Relaxed structures from a DFT study of PH3 adsorbed on Ge(100)-(2×1), with one OH and one H on each dimer, and every OH on the same side of the row

They can include metastable forms and reference structures, such as a clean host or a free molecule. Learned potentials proposed many of the starting structures, and made any amorphous part.

A slab (Ge56H27O4P), relaxed in r2SCAN+rVV10 with the first 32 atoms held:
88
Lattice="11.3135 0 0 0 11.3135 0 0 0 28" pbc="T T F"
H 3.679 0.85 5.012
H 9.329 0.845 5
H 4.81 1.982 5.005
H 10.466 1.981 5.005
H 0.845 3.673 5
H 6.507 3.678 5.011
H 1.98 4.81 5.005
H 7.639 4.811 5.005
H 3.673 6.502 5
H 9.335 6.507 5.012
H 4.809 7.638 5.005
H 10.467 7.639 5.005
H 0.85 9.335 5.012
H 6.502 9.33 5
H 1.982 10.467 5.005
H 7.637 10.466 5.005
Ge 2.828 0 5.94
Ge 8.485 0 5.94
Ge 0 2.828 5.94
Ge 5.657 2.828 5.94
Ge 2.828 5.657 5.94
Ge 8.485 5.657 5.94
Ge 0 8.485 5.94
Ge 5.657 8.485 5.94
Ge 1.414 1.414 7.354
Ge 7.071 1.414 7.354
Ge 4.243 4.243 7.354
Ge 9.899 4.243 7.354
Ge 1.414 7.071 7.354
Ge 7.071 7.071 7.354
Ge 4.243 9.899 7.354
Ge 9.899 9.899 7.354
Ge 11.295 0.022 8.761
Ge 2.804 2.848 8.761
Ge 8.515 2.814 8.759
Ge 0.013 5.629 8.759
Ge 5.638 5.68 8.76
Ge 2.854 8.474 8.76
Ge 8.462 8.504 8.761
Ge 5.668 11.288 8.76
Ge 4.228 1.404 10.093
Ge 7.088 4.256 10.088
Ge 9.889 7.059 10.092
Ge 1.429 9.917 10.096
Ge 4.246 7.078 10.247
Ge 7.061 9.893 10.247
Ge 9.907 1.421 10.252
Ge 1.402 4.233 10.251
Ge 5.691 2.8 11.413
Ge 0.034 8.456 11.42
Ge 2.812 0.023 11.509
Ge 8.473 5.671 11.498
Ge 8.482 0.001 11.68
Ge 11.312 2.826 11.739
Ge 2.825 5.655 11.677
Ge 5.652 8.489 11.724
Ge 4.332 4.152 12.901
Ge 9.992 9.815 12.912
Ge 7.005 1.477 13.001
Ge 9.813 4.313 13.034
Ge 1.355 7.134 13.004
Ge 4.165 9.977 13.027
Ge 1.472 1.361 13.11
Ge 7.122 7.013 13.074
Ge 6.139 5.093 14.243
Ge 9.071 7.987 14.227
Ge 5.155 0.516 14.277
Ge 3.431 2.341 14.254
Ge 7.939 3.343 14.273
Ge 10.81 6.171 14.27
Ge 2.315 8.985 14.28
Ge 0.502 10.726 14.257
H 5.537 0.167 15.723
H 8.267 2.968 15.727
H 11.18 5.834 15.726
H 2.667 8.607 15.727
O 3.303 3.082 15.886
O 5.59 5.494 15.902
O 8.861 8.74 15.861
O 11.226 11.073 15.922
H 10.551 2.549 16.038
H 10.508 10.461 16.139
H 4.889 4.878 16.164
H 2.492 2.813 16.355
H 8.416 8.157 16.486
P 0.228 2.604 17.044
H 11.04 3.792 17.635
H 10.883 1.724 17.929

A slab (Ge56H27O4P), relaxed in r2SCAN+rVV10 with the first 32 atoms held:
88
Lattice="11.3135 0 0 0 11.3135 0 0 0 28" pbc="T T F"
H 3.679 0.85 5.012
H 9.329 0.845 5
H 4.81 1.982 5.005
H 10.466 1.981 5.005
H 0.845 3.673 5
H 6.507 3.678 5.011
H 1.98 4.81 5.005
H 7.639 4.811 5.005
H 3.673 6.502 5
H 9.335 6.507 5.012
H 4.809 7.638 5.005
H 10.467 7.639 5.005
H 0.85 9.335 5.012
H 6.502 9.33 5
H 1.982 10.467 5.005
H 7.637 10.466 5.005
Ge 2.828 0 5.94
Ge 8.485 0 5.94
Ge 0 2.828 5.94
Ge 5.657 2.828 5.94
Ge 2.828 5.657 5.94
Ge 8.485 5.657 5.94
Ge 0 8.485 5.94
Ge 5.657 8.485 5.94
Ge 1.414 1.414 7.354
Ge 7.071 1.414 7.354
Ge 4.243 4.243 7.354
Ge 9.899 4.243 7.354
Ge 1.414 7.071 7.354
Ge 7.071 7.071 7.354
Ge 4.243 9.899 7.354
Ge 9.899 9.899 7.354
Ge 11.291 0.019 8.761
Ge 8.496 2.803 8.759
Ge 2.81 2.851 8.761
Ge 0.029 5.642 8.759
Ge 5.633 5.677 8.761
Ge 2.841 8.458 8.759
Ge 8.466 8.508 8.761
Ge 5.682 11.302 8.76
Ge 4.258 1.432 10.096
Ge 7.057 4.232 10.093
Ge 9.916 7.084 10.088
Ge 1.404 9.888 10.092
Ge 9.89 1.408 10.247
Ge 7.075 9.907 10.247
Ge 1.422 4.249 10.252
Ge 4.23 7.062 10.251
Ge 8.52 5.628 11.413
Ge 2.862 11.284 11.421
Ge 5.64 2.852 11.509
Ge 11.302 8.499 11.498
Ge 8.48 0.004 11.725
Ge 11.31 2.829 11.681
Ge 2.827 5.654 11.738
Ge 5.653 8.484 11.677
Ge 1.507 1.329 12.913
Ge 7.16 6.98 12.901
Ge 6.993 1.492 13.028
Ge 9.833 4.305 13.001
Ge 1.329 7.141 13.033
Ge 4.184 9.963 13.005
Ge 4.301 4.19 13.108
Ge 9.95 9.841 13.075
Ge 8.967 7.92 14.244
Ge 0.586 10.815 14.228
Ge 5.142 0.501 14.281
Ge 3.33 2.243 14.257
Ge 7.982 3.345 14.277
Ge 6.258 5.17 14.254
Ge 10.768 6.17 14.272
Ge 2.324 8.998 14.27
H 5.495 0.123 15.728
H 8.365 2.996 15.723
H 11.095 5.796 15.727
H 2.695 8.661 15.726
O 0.375 0.252 15.862
O 2.74 2.599 15.92
O 6.128 5.909 15.886
O 8.418 8.32 15.903
H 2.025 1.985 16.142
H 2.027 5.38 16.11
H 7.717 7.704 16.163
H 5.308 5.65 16.348
H 11.246 10.981 16.488
P 3.061 5.436 17.071
H 2.573 6.61 17.699
H 2.454 4.537 17.973
